Relaxed structures: Im-3m W(110) on Fm-3m Cu(110)

4 cells of W(110) on 3 of Cu(110), with [1-10] along [1-1-2]; the film is strained by −2.1% and −2.1% in the plane and +1.8% along its normal. The learned potential PET-MAD placed the film on the substrate, for up to three pairs of terminations. DFT then relaxed up to 6 Å on each side of the interface, with the rest of the substrate held and the rest of the film rigid, and the same atoms of each slab alone.

The interface (Cu30W24), relaxed in r2SCAN+rVV10:
54
Lattice="2.5239 3.5694 0 -5.0479 3.5694 0 0 0 38.4" pbc="T T F"
Cu -1.258 1.783 7.018
Cu -3.782 5.352 7.018
Cu -1.258 5.352 7.018
Cu -5.044 3.568 8.153
Cu -2.52 3.568 8.153
Cu 0.004 3.568 8.153
Cu -1.257 1.785 9.45
Cu -3.781 5.354 9.45
Cu -1.257 5.354 9.45
Cu -5.046 3.569 10.685
Cu -2.523 3.569 10.685
Cu 0.001 3.569 10.685
Cu -1.262 1.785 11.923
Cu 1.262 1.785 11.923
Cu -1.262 5.354 11.923
Cu -2.527 3.573 13.176
Cu 0.001 3.566 13.175
Cu 2.523 3.569 13.175
Cu -1.263 1.791 14.434
Cu -1.266 5.347 14.436
Cu 1.26 1.785 14.451
Cu -2.541 3.557 15.684
Cu 0.01 3.58 15.684
Cu 2.522 3.569 15.671
Cu -1.226 1.807 16.958
Cu 1.262 1.787 17.023
Cu -1.308 5.327 16.966
Cu -0.003 0.011 18.107
Cu -2.532 3.447 18.151
Cu 0.002 3.676 18.153
W -1.237 2.147 20.058
W -1.294 4.917 20.072
W 1.258 3.057 20.271
W -3.786 4 20.285
W -2.514 3.08 22.41
W -0.014 3.98 22.404
W -0.015 1.299 22.467
W -2.517 5.761 22.47
W -1.265 2.191 24.706
W 1.257 3.084 24.72
W -3.787 3.976 24.721
W -1.265 4.869 24.707
W -0.003 1.299 26.98
W -2.527 3.084 26.98
W -0.003 3.976 26.98
W -2.527 5.761 26.98
W -1.262 2.19 29.243
W 1.262 3.082 29.243
W -3.786 3.975 29.243
W -1.262 4.867 29.243
W 0.003 1.295 31.438
W -2.521 3.08 31.438
W 0.003 3.972 31.438
W -2.521 5.757 31.438

The strained slab of Im-3m W(110) alone (W24), relaxed in r2SCAN+rVV10:
24
Lattice="2.5239 3.5694 0 -5.0479 3.5694 0 0 0 25.6" pbc="T T F"
W -1.266 2.188 7.184
W 1.258 3.081 7.184
W -3.789 3.973 7.184
W -1.266 4.865 7.184
W -0.005 1.297 9.397
W -2.529 3.082 9.397
W -0.006 3.974 9.397
W -2.529 5.759 9.397
W -1.268 2.189 11.671
W 1.256 3.082 11.671
W -3.792 3.974 11.671
W -1.268 4.866 11.671
W -0.007 1.297 13.938
W -2.531 3.081 13.938
W -0.007 3.974 13.938
W -2.531 5.758 13.938
W -1.266 2.188 16.2
W 1.258 3.08 16.2
W -3.79 3.973 16.2
W -1.266 4.865 16.2
W -0.001 1.293 18.395
W -2.525 3.078 18.395
W -0.001 3.97 18.395
W -2.525 5.755 18.395
